Relaxed point defects in Ti2NbTaC4 (I-4m2)

Each is one defect in a periodic cell, named by the atoms that it adds and removes. Nearby atoms may have rearranged, and its site needn't be the most stable one. Unless it was free, the lattice is the bulk crystal's, which may come from another functional.

Cu in place of one Ti atom (C40CuNb10Ta10Ti19), relaxed in r2SCAN:
80
Lattice="-8.8015 4.4007 0 -4.4007 -8.8015 0 4.4007 0 8.8228" pbc="T T T"
Ti -4.406 -8.78 0.006
Nb -6.566 -6.594 0.027
Ti -8.8 -4.394 0.022
Ti -4.395 -4.417 0.005
Nb -11.031 -2.201 0.015
C -8.797 -2.204 0.005
Nb -6.586 -2.208 -0.001
C -4.398 -2.19 0.008
Nb -2.197 -2.2 0.006
Ti -8.809 -0.015 0
Ti -4.392 0.009 0.013
C -8.805 2.195 0.009
Nb -6.622 2.209 0.007
C -4.403 2.206 0.017
C -6.652 -6.597 2.228
Ta -11.037 -4.377 2.198
C -8.802 -4.4 2.173
Ta -6.563 -4.421 2.197
Ta -2.227 -4.427 2.196
C -4.398 -4.336 2.173
C -10.951 -2.199 2.223
Ti -8.767 -2.211 2.202
C -6.596 -2.196 2.229
Ti -4.389 -2.162 2.199
C -2.202 -2.198 2.232
C -0.001 -0.063 2.176
C -8.8 -0.004 2.172
Ta -6.601 0 2.2
C -4.401 0.008 2.178
Ta -2.178 0.029 2.202
Ti -8.815 2.167 2.199
C -6.604 2.199 2.234
Ti -4.434 2.211 2.215
Cu -4.42 -6.705 2.426
Ti -6.585 -6.594 4.402
Ti -2.22 -6.601 4.385
Nb -8.801 -4.404 4.389
C -6.593 -4.407 4.417
Nb -4.397 -4.415 4.386
C -2.205 -4.407 4.415
C -8.796 -2.203 4.382
Ti -6.582 -2.205 4.396
C -4.396 -2.197 4.4
Ti -2.203 -2.201 4.397
C -0.004 -2.202 4.399
Nb -8.808 -0.009 4.399
C -6.601 0.003 4.421
Nb -4.394 0.016 4.412
C -2.197 0.01 4.424
Nb -0.003 0.011 4.398
C 2.193 0.005 4.417
Ti -6.614 2.205 4.406
C -4.406 2.204 4.399
C -4.4 -6.598 4.485
C -2.198 -6.601 6.59
C -8.802 -4.4 6.633
Ti -6.601 -4.398 6.618
C -4.4 -4.399 6.647
Ti -2.2 -4.408 6.617
C 0.001 -4.399 6.63
Ta -8.803 -2.203 6.569
C -6.6 -2.202 6.579
Ta -4.402 -2.202 6.62
C -2.199 -2.2 6.586
Ta 0.002 -2.204 6.616
Ti -6.606 -0.005 6.618
C -4.402 0 6.643
Ti -2.196 0.004 6.619
C 0.001 0.002 6.648
Ti 2.2 0.011 6.618
C -6.603 2.202 6.586
Ta -4.404 2.206 6.615
C -2.203 2.203 6.597
Ta -4.397 -6.597 6.656
C 0.002 -6.597 8.754
C -6.612 -4.395 8.809
C -2.189 -4.402 8.809
C -6.607 -0.003 8.804
C -2.201 0.001 8.807
C 2.209 0.007 8.811

Cu in place of one Ta atom (C40CuNb10Ta9Ti20), relaxed in r2SCAN:
80
Lattice="-8.8015 4.4007 0 -4.4007 -8.8015 0 4.4007 0 8.8228" pbc="T T T"
C -4.396 -6.604 0.007
C -8.795 -2.192 0.016
C -4.401 -2.207 0.017
Nb -2.221 -2.19 0.005
Ti -8.79 0.026 0.002
C -8.803 2.207 0.017
C -4.401 2.2 0.096
C -6.601 -6.599 2.233
Ti -4.403 -6.605 2.163
C -2.194 -6.601 2.226
Ta -11 -4.402 2.206
C -8.798 -4.398 2.191
Ta -6.598 -4.412 2.206
C -4.4 -4.401 2.176
Ta -2.205 -4.402 2.207
Ti -8.795 -2.206 2.209
C -6.596 -2.2 2.237
Ti -4.4 -2.199 2.211
C -2.199 -2.198 2.239
C -8.798 0.004 2.181
Ta -6.591 0.009 2.206
C -4.398 -0.001 2.193
Ta -2.198 0.013 2.207
C 0.002 0 2.175
Ti -8.798 2.208 2.203
C -6.602 2.205 2.243
Ti -4.395 2.208 2.256
C -4.398 -6.6 4.323
C -2.208 -8.79 4.433
Ti -6.566 -6.597 4.446
Ti -2.228 -6.605 4.426
Nb -8.798 -4.397 4.436
C -6.589 -4.408 4.434
Nb -4.397 -4.436 4.442
C -2.203 -4.412 4.429
C -8.793 -2.201 4.398
Ti -6.575 -2.206 4.414
C -4.394 -2.196 4.404
Ti -2.196 -2.198 4.426
C -0.002 -2.201 4.404
Nb -8.806 -0.02 4.41
C -6.599 0 4.425
Nb -4.389 0.021 4.424
C -2.191 0.014 4.435
Nb -0.001 0.039 4.447
Ti -6.624 2.209 4.425
C -4.404 2.205 4.412
Cu -4.339 -6.566 6.448
C -2.156 -6.601 6.602
Ti -6.543 -4.436 6.624
C -4.398 -4.351 6.64
Ti -2.233 -4.445 6.62
C 0.004 -4.405 6.645
Ta -8.771 -2.217 6.606
C -6.596 -2.195 6.592
Ta -4.376 -2.167 6.625
C -2.197 -2.2 6.591
Ta -0.017 -2.231 6.624
Ti -6.598 0.002 6.622
C -4.402 0.007 6.65
Ti -2.159 0.049 6.626
C 0 -0.048 6.643
Ti 2.147 0.035 6.626
C -6.604 2.197 6.596
Ta -4.429 2.221 6.623
C -2.24 2.202 6.606
C -8.8 -4.399 6.65
Nb -2.25 -6.604 8.785
Ti -8.799 -4.403 8.8
C -6.583 -4.405 8.808
Ti -4.394 -4.432 8.807
C -2.209 -4.408 8.807
Ti -0.008 -4.418 8.811
Nb -6.572 -2.206 8.818
Nb -2.199 -2.199 8.819
C -6.599 0.001 8.816
C -2.188 0.009 8.811
Ti -0.004 0.031 8.809
C 2.187 0.007 8.808
Nb -2.151 2.204 8.795

Cu in place of one Nb atom (C40CuNb9Ta10Ti20), relaxed in r2SCAN:
80
Lattice="-8.8015 4.4007 0 -4.4007 -8.8015 0 4.4007 0 8.8228" pbc="T T T"
Nb -6.601 -6.614 0
C -4.401 -6.601 0.002
Ti -8.802 -4.407 0.002
Nb -11.011 -2.208 0.002
C -8.802 -2.202 0.012
C -4.4 -2.199 0.017
Nb -2.201 -2.186 0
Ti -4.396 0.004 0.044
C -8.802 2.2 0.003
Nb -6.601 2.202 0
C -4.4 2.201 0.017
C 0.001 0 2.12
C -6.587 -6.606 2.238
Ti -4.397 -6.632 2.22
C -2.21 -6.609 2.235
Ta -11.042 -4.404 2.229
C -8.8 -4.406 2.177
Ta -6.581 -4.408 2.201
C -4.398 -4.395 2.178
Ta -2.199 -4.4 2.211
Ti -8.809 -2.224 2.203
C -6.601 -2.201 2.23
Ti -4.392 -2.182 2.217
C -2.19 -2.193 2.239
Ti -0.004 -2.167 2.223
C -8.806 -0.005 2.178
Ta -6.623 0.006 2.211
C -4.402 0.004 2.187
Ta -2.159 0.003 2.242
C -6.615 2.206 2.238
Ti -4.4 2.204 2.229
C -4.399 -6.566 4.402
Ti -2.235 -6.644 4.406
C -10.975 -4.402 4.412
Nb -8.768 -4.416 4.409
C -6.597 -4.399 4.419
Nb -4.384 -4.365 4.407
C -2.201 -4.401 4.423
C -8.801 -2.206 4.396
Ti -6.601 -2.201 4.41
C -4.401 -2.196 4.401
Ti -2.168 -2.158 4.411
C -0.001 -2.235 4.405
Nb -8.819 -0.037 4.404
C -6.604 -0.003 4.423
Nb -4.435 0.016 4.424
C -2.227 0 4.415
Ti -6.651 2.233 4.407
C -4.4 2.2 4.396
Ti -2.15 2.17 4.407
Cu 0.001 0.007 4.517
Ta -4.398 -6.634 6.589
C -2.207 -6.613 6.58
C -8.797 -4.404 6.633
Ti -6.576 -4.407 6.609
C -4.397 -4.4 6.64
Ti -2.203 -4.402 6.606
C -0.003 -4.402 6.64
Ta -8.809 -2.215 6.607
C -6.601 -2.2 6.59
Ta -4.395 -2.181 6.621
C -2.195 -2.189 6.586
Ta -0.001 -2.17 6.59
Ti -6.624 0.006 6.619
C -4.405 0.003 6.645
Ti -2.165 0.003 6.604
Ti 2.165 -0.002 6.588
C -6.61 2.209 6.582
Ta -4.401 2.197 6.596
C -2.191 2.191 6.582
C 0 0 6.7
Ti -8.804 -4.406 8.778
C -6.599 -4.403 8.803
C -2.199 -4.401 8.807
Ti 0.001 -4.399 8.819
Nb -2.191 -2.196 8.821
C -6.604 0.001 8.808
Ti -4.403 0.005 8.822
C -2.202 0.001 8.817
C 2.202 0 8.812

Cu in place of one C atom (C39CuNb10Ta10Ti20), relaxed in r2SCAN:
80
Lattice="-8.8015 4.4007 0 -4.4007 -8.8015 0 4.4007 0 8.8228" pbc="T T T"
Ti -8.797 -4.38 0.008
C -8.797 -2.2 0.02
Nb -6.606 -2.204 0.005
C -4.401 -2.2 0.02
Nb -2.195 -2.198 0.003
Ti -8.803 0 0.002
Ti -4.402 -0.025 0.009
C -8.805 2.199 0.021
Nb -6.621 2.209 0.008
C -4.404 2.202 0.038
Ti -4.399 -6.603 1.986
C -6.603 -6.602 2.236
C -2.196 -6.598 2.231
Ta -11.019 -4.389 2.22
C -8.801 -4.401 2.178
Ta -6.581 -4.417 2.221
C -4.402 -4.394 2.17
Ta -2.217 -4.416 2.221
Ti -8.794 -2.203 2.179
C -6.603 -2.194 2.232
Ti -4.399 -2.187 2.175
C -2.2 -2.202 2.227
C -8.798 0 2.177
Ta -6.602 0.005 2.206
C -4.406 -0.001 2.177
Ta -2.185 0.017 2.222
C 0.002 -0.007 2.171
Ti -8.806 2.191 2.175
C -6.599 2.194 2.236
Ti -4.406 2.203 2.182
Cu -4.402 -6.601 4.323
Ti -2.023 -6.601 4.412
Nb -8.802 -4.401 4.415
C -6.601 -4.394 4.427
C -2.199 -4.399 4.428
Nb 0.005 -4.382 4.418
Nb -4.398 -4.215 4.416
C -8.782 -2.203 4.396
Ti -6.625 -2.189 4.414
C -4.398 -2.17 4.402
Ti -2.2 -2.2 4.415
C -0.002 -2.23 4.401
Nb -0.003 -0.186 4.415
C -6.601 0 4.426
Nb -4.406 -0.019 4.417
C -2.202 -0.001 4.427
C 2.2 -0.007 4.427
Ti -6.577 2.19 4.416
C -4.42 2.203 4.404
Ti -2.379 2.2 4.416
C -2.202 -6.599 6.584
Ta 0.004 -6.602 6.636
C -8.802 -4.402 6.649
Ti -6.584 -4.413 6.605
Ti -2.217 -4.416 6.604
C -6.6 -2.191 6.589
Ta -4.396 -2.19 6.649
C -2.201 -2.198 6.602
Ti -6.599 -0.003 6.623
Ti -2.184 0.015 6.606
Ti 2.18 0.014 6.604
C -6.601 2.191 6.595
Ta -4.407 2.201 6.645
C -2.202 2.197 6.593
C -4.403 -4.398 6.652
C 0.007 -4.402 6.651
Ta 0 -2.214 6.65
C -4.406 0.003 6.654
C 0.002 -0.004 6.653
Ta -4.403 -6.599 6.776
Nb -2.2 -6.601 8.819
C 0.003 -6.604 8.804
C -6.601 -4.401 8.812
C -2.201 -4.394 8.813
Ti 0.004 -4.376 8.81
Nb -6.582 -2.208 8.814
C -6.596 0.003 8.81
C -2.205 -0.003 8.817
C 2.199 -0.007 8.811
Ti -4.406 4.381 8.81
